Relaxed structures from a DFT study of N on C's site next to a vacancy of C in SiC (P63mc); 4H polytype

They can include metastable forms, forms that only their symmetry keeps from distorting, and reference structures, such as a clean host or a free molecule. Many lattices were held, and may come from another functional. Learned potentials proposed many of the starting structures, and made any amorphous part.

A supercell with the defect (46 C, 1 N and 48 Si atoms, charge -1), relaxed in r2SCAN:
95
Lattice="9.2337 5.3311 0 -9.2337 5.3311 0 0 5.3311 10.0772" pbc="T T T"
Si -1.534 2.651 0.009
Si -9.233 5.333 0.006
Si -0.006 5.328 0.003
Si 6.128 5.302 0.018
Si -1.575 7.984 0.019
Si 1.525 8.007 0.007
Si 4.612 7.994 0.006
C -1.493 2.627 1.898
C 1.642 2.698 1.863
C -3.034 5.256 1.887
C -0.001 5.339 1.894
C 6.108 5.273 1.906
C -6.066 5.407 1.866
C 3.033 5.404 1.882
C -1.603 7.979 1.905
C 4.626 7.991 1.895
C 1.527 8.053 1.897
C 0.009 10.666 1.892
Si -5.52 7.484 2.086
Si 0.103 1.783 2.502
Si -4.603 4.449 2.501
Si -1.517 4.41 2.517
Si 1.548 4.445 2.5
Si -0.024 7.123 2.519
Si 3.065 7.143 2.511
Si 6.16 7.076 2.519
Si -1.555 9.757 2.522
Si 1.597 9.858 2.503
Si 4.471 4.403 2.559
Si -3.175 7.007 2.56
C -1.526 4.436 4.418
C 1.561 4.427 4.407
C 0.006 7.112 4.413
C 3.081 7.12 4.407
C 6.168 7.108 4.413
C -1.532 9.768 4.416
C 1.569 9.818 4.406
C 4.619 9.802 4.408
C 0.051 12.441 4.411
C -3.079 7.089 4.468
C -4.628 9.778 4.461
N -6.13 7.128 4.621
Si 0.014 5.325 5.038
Si 3.076 5.344 5.045
Si -7.65 7.991 5.048
Si 1.547 8.019 5.023
Si 4.62 8.011 5.027
Si 7.718 7.993 5.036
Si -3.075 10.659 5.04
Si 0.011 10.667 5.031
Si 3.095 10.715 5.038
Si -3.066 5.322 5.058
Si -4.624 7.993 5.068
Si -1.539 7.989 5.051
C -0.002 5.331 6.929
C -1.537 7.993 6.938
C 1.531 8.001 6.905
C 4.61 7.993 6.909
C 6.153 10.648 6.946
C -6.169 10.664 6.921
C -3.064 10.656 6.918
C 0.002 10.664 6.923
C 3.08 10.677 6.915
C -1.541 13.325 6.93
C 1.535 13.336 6.934
C -4.611 8.002 6.95
Si 3.064 8.9 7.523
Si -4.614 11.534 7.525
Si -1.544 6.213 7.57
Si 1.536 6.228 7.559
Si -6.159 8.89 7.569
Si -3.073 8.885 7.569
Si -0.002 8.887 7.559
Si 6.139 8.87 7.57
Si -1.538 11.55 7.56
Si 1.537 11.558 7.56
Si 4.616 11.552 7.57
Si -0.008 14.218 7.568
C -0.011 8.884 9.448
C 3.038 8.916 9.377
C -4.611 11.504 9.379
C -1.555 6.201 9.465
C 1.539 6.225 9.451
C -6.167 8.881 9.456
C -3.075 8.873 9.461
C 6.109 8.855 9.479
C -1.544 11.547 9.454
C 4.609 11.549 9.46
C 1.525 11.561 9.453
C -0.026 14.215 9.464
Si 4.515 7.939 10.03
Si 1.546 8.012 10.075
Si -3.079 10.65 10.074
Si -6.139 10.666 10.075
Si 3.064 10.667 10.07

A supercell with the defect (46 C, 1 N and 48 Si atoms, charge -1), relaxed in HSE06:
95
Lattice="9.2337 5.3311 0 -9.2337 5.3311 0 0 5.3311 10.0772" pbc="T T T"
Si -1.534 2.651 0.009
Si -9.233 5.333 0.005
Si -0.005 5.328 0.003
Si 6.128 5.302 0.019
Si -1.575 7.984 0.019
Si 1.525 8.008 0.007
Si 4.613 7.995 0.005
C -1.492 2.626 1.899
C 1.648 2.696 1.865
C -3.033 5.256 1.887
C 0 5.338 1.894
C 6.106 5.272 1.907
C -6.065 5.413 1.868
C 3.033 5.405 1.882
C -1.604 7.978 1.906
C 4.626 7.992 1.895
C 1.527 8.054 1.898
C 0.009 10.666 1.892
Si -5.535 7.475 2.082
Si 0.104 1.784 2.502
Si -1.516 4.409 2.517
Si 1.55 4.445 2.5
Si -4.603 4.451 2.501
Si -0.024 7.123 2.519
Si 3.064 7.144 2.511
Si 6.159 7.075 2.519
Si -1.556 9.757 2.522
Si 1.597 9.858 2.503
Si 4.469 4.402 2.559
Si -3.177 7.006 2.56
C -1.526 4.436 4.418
C 1.562 4.427 4.407
C 0.006 7.112 4.413
C 3.081 7.12 4.407
C 6.169 7.108 4.413
C -1.531 9.768 4.416
C 1.569 9.818 4.406
C 4.619 9.803 4.408
C 0.051 12.442 4.411
C -3.079 7.089 4.468
C -4.628 9.778 4.461
N -6.13 7.129 4.62
Si 0.014 5.325 5.037
Si 3.076 5.344 5.044
Si -7.648 7.991 5.048
Si 1.547 8.019 5.022
Si 4.621 8.012 5.026
Si 7.719 7.993 5.036
Si -3.074 10.659 5.039
Si 0.011 10.667 5.031
Si 3.096 10.717 5.037
Si -3.065 5.322 5.058
Si -4.625 7.992 5.067
Si -1.539 7.989 5.051
C -0.001 5.331 6.929
C -1.537 7.993 6.938
C 1.531 8.001 6.905
C 4.61 7.994 6.909
C 6.153 10.648 6.947
C -6.169 10.664 6.921
C -3.063 10.656 6.917
C 0.003 10.664 6.923
C 3.08 10.678 6.915
C -1.541 13.325 6.93
C 1.535 13.336 6.934
C -4.611 8.002 6.95
Si 3.064 8.901 7.522
Si -4.613 11.534 7.523
Si -1.544 6.213 7.57
Si 1.537 6.228 7.559
Si -6.159 8.891 7.569
Si -3.073 8.885 7.569
Si -0.002 8.888 7.559
Si 6.139 8.87 7.571
Si -1.538 11.55 7.56
Si 1.537 11.558 7.56
Si 4.617 11.553 7.57
Si -0.007 14.219 7.568
C -0.011 8.884 9.448
C 3.038 8.917 9.375
C -4.61 11.504 9.377
C -1.555 6.201 9.466
C 1.539 6.226 9.451
C -6.167 8.882 9.456
C -3.075 8.873 9.46
C 6.107 8.854 9.48
C -1.544 11.547 9.454
C 4.609 11.549 9.46
C 1.525 11.561 9.453
C -0.026 14.216 9.464
Si 4.512 7.938 10.028
Si 1.547 8.012 10.075
Si -6.138 10.667 10.074
Si -3.079 10.65 10.074
Si 3.064 10.667 10.07

A supercell with the defect (46 C, 1 N and 48 Si atoms, charge -1), relaxed in PBEsol:
95
Lattice="9.2337 5.3311 0 -9.2337 5.3311 0 0 5.3311 10.0772" pbc="T T T"
Si -1.533 2.651 0.009
Si 1.549 2.68 0
Si -9.233 5.333 0.005
Si -0.004 5.329 0.002
Si 6.129 5.302 0.018
Si -1.574 7.985 0.019
Si 1.526 8.008 0.007
Si 4.613 7.996 0.004
C -1.491 2.624 1.899
C 1.654 2.687 1.872
C -3.032 5.259 1.887
C 0.002 5.338 1.894
C 6.104 5.268 1.907
C -6.067 5.423 1.876
C 3.036 5.404 1.88
C -1.604 7.979 1.906
C 4.628 7.994 1.894
C 1.527 8.056 1.897
C 0.008 10.665 1.893
Si -5.573 7.458 2.118
Si 0.103 1.782 2.502
Si -1.515 4.41 2.517
Si 1.552 4.445 2.5
Si -4.6 4.451 2.501
Si -0.024 7.124 2.518
Si 3.066 7.145 2.51
Si 6.159 7.074 2.519
Si -1.555 9.756 2.521
Si 1.596 9.858 2.504
Si 4.47 4.389 2.553
Si -3.183 7.017 2.553
C -1.524 4.437 4.417
C 1.563 4.429 4.405
C 0.008 7.112 4.412
C 3.083 7.121 4.406
C 6.17 7.109 4.412
C -1.53 9.768 4.415
C 1.569 9.817 4.405
C 4.621 9.802 4.407
C 0.05 12.442 4.41
C -3.076 7.09 4.464
C -4.625 9.779 4.456
N -6.128 7.129 4.587
Si 0.016 5.327 5.037
Si 3.079 5.346 5.043
Si -7.65 7.993 5.043
Si 1.548 8.02 5.022
Si 4.622 8.012 5.026
Si 7.719 7.994 5.036
Si -3.073 10.661 5.038
Si 0.01 10.667 5.032
Si 3.097 10.713 5.032
Si -3.062 5.323 5.057
Si -4.619 7.995 5.061
Si -1.537 7.989 5.05
C 0 5.332 6.929
C -4.612 8.003 6.946
C -1.536 7.994 6.938
C 1.532 8.002 6.906
C 4.611 7.994 6.908
C 6.154 10.648 6.947
C -6.168 10.665 6.921
C -3.062 10.658 6.917
C 0.004 10.664 6.923
C 3.082 10.68 6.911
C -1.541 13.326 6.931
C 1.538 13.337 6.93
Si 3.067 8.902 7.522
Si -4.612 11.537 7.525
Si -1.544 6.214 7.569
Si 1.538 6.229 7.559
Si -6.158 8.893 7.568
Si -3.073 8.887 7.567
Si 0 8.888 7.56
Si 6.139 8.87 7.574
Si -1.537 11.551 7.56
Si 1.539 11.559 7.558
Si 4.618 11.554 7.568
Si -0.006 14.219 7.566
C 3.041 8.917 9.38
C -4.609 11.508 9.383
C -1.555 6.201 9.465
C 1.54 6.226 9.452
C -6.166 8.884 9.457
C -3.074 8.874 9.46
C -0.008 8.883 9.45
C 6.106 8.854 9.484
C -1.542 11.547 9.454
C 1.526 11.562 9.452
C 4.61 11.55 9.459
C -0.025 14.215 9.463
Si 4.514 7.941 10.054
Si -6.138 10.67 10.076
Si -3.079 10.652 10.075
Si 3.066 10.667 10.07

A supercell with the defect (46 C, 1 N and 48 Si atoms, charge -1), relaxed in RPBE:
95
Lattice="9.2337 5.3311 0 -9.2337 5.3311 0 0 5.3311 10.0772" pbc="T T T"
Si -1.533 2.651 0.009
Si 1.55 2.68 0.001
Si -9.232 5.333 0.005
Si -6.138 5.339 0.001
Si -0.004 5.329 0.002
Si 6.129 5.302 0.018
Si -1.574 7.985 0.019
Si 1.526 8.008 0.007
Si 4.613 7.996 0.004
C -1.492 2.625 1.899
C 1.653 2.687 1.873
C -3.032 5.26 1.886
C 0.002 5.338 1.894
C 6.104 5.268 1.907
C -6.068 5.422 1.876
C 3.037 5.404 1.88
C -1.607 7.978 1.906
C 4.627 7.994 1.895
C 1.526 8.055 1.898
C 0.007 10.665 1.893
Si -5.56 7.465 2.115
Si 0.103 1.782 2.502
Si -1.515 4.41 2.517
Si 1.552 4.445 2.5
Si -4.601 4.452 2.501
Si -0.026 7.123 2.519
Si 3.066 7.144 2.51
Si 6.159 7.074 2.519
Si -1.555 9.756 2.521
Si 1.596 9.858 2.503
Si 4.471 4.387 2.552
Si -3.188 7.017 2.553
C -1.524 4.437 4.417
C 1.563 4.429 4.405
C 0.008 7.112 4.412
C 3.083 7.121 4.406
C 6.17 7.109 4.412
C -1.53 9.769 4.415
C 1.569 9.817 4.405
C 4.621 9.802 4.407
C 0.05 12.442 4.41
C -3.076 7.091 4.464
C -4.625 9.779 4.455
N -6.129 7.129 4.582
Si 0.015 5.327 5.037
Si 3.079 5.346 5.042
Si -7.651 7.993 5.043
Si -1.537 7.989 5.05
Si 1.548 8.019 5.022
Si 4.622 8.012 5.025
Si 7.719 7.994 5.036
Si -3.073 10.661 5.038
Si 0.011 10.667 5.031
Si 3.097 10.712 5.033
Si -3.063 5.323 5.057
Si -4.619 7.996 5.059
C 0 5.332 6.929
C -4.612 8.003 6.945
C -1.536 7.994 6.938
C 1.532 8.001 6.906
C 4.611 7.994 6.909
C 6.154 10.648 6.947
C -6.167 10.665 6.921
C -3.062 10.657 6.917
C 0.004 10.664 6.923
C 3.082 10.68 6.911
C -1.541 13.326 6.931
C 1.538 13.337 6.931
Si 3.067 8.901 7.523
Si -4.613 11.537 7.526
Si -1.543 6.214 7.569
Si 1.538 6.229 7.559
Si -6.157 8.893 7.568
Si -3.073 8.887 7.567
Si 0 8.888 7.56
Si 6.139 8.87 7.574
Si -1.537 11.55 7.56
Si 1.538 11.558 7.559
Si 4.618 11.554 7.568
Si -0.006 14.219 7.567
C 3.042 8.917 9.38
C -4.609 11.508 9.383
C -1.555 6.201 9.465
C 1.54 6.226 9.452
C -6.166 8.884 9.457
C -3.074 8.874 9.46
C -0.008 8.883 9.451
C 6.107 8.854 9.484
C -1.542 11.547 9.454
C 1.527 11.562 9.452
C 4.611 11.55 9.459
C -0.025 14.215 9.463
Si 4.515 7.941 10.055
Si -3.078 10.652 10.075
Si 3.066 10.667 10.07
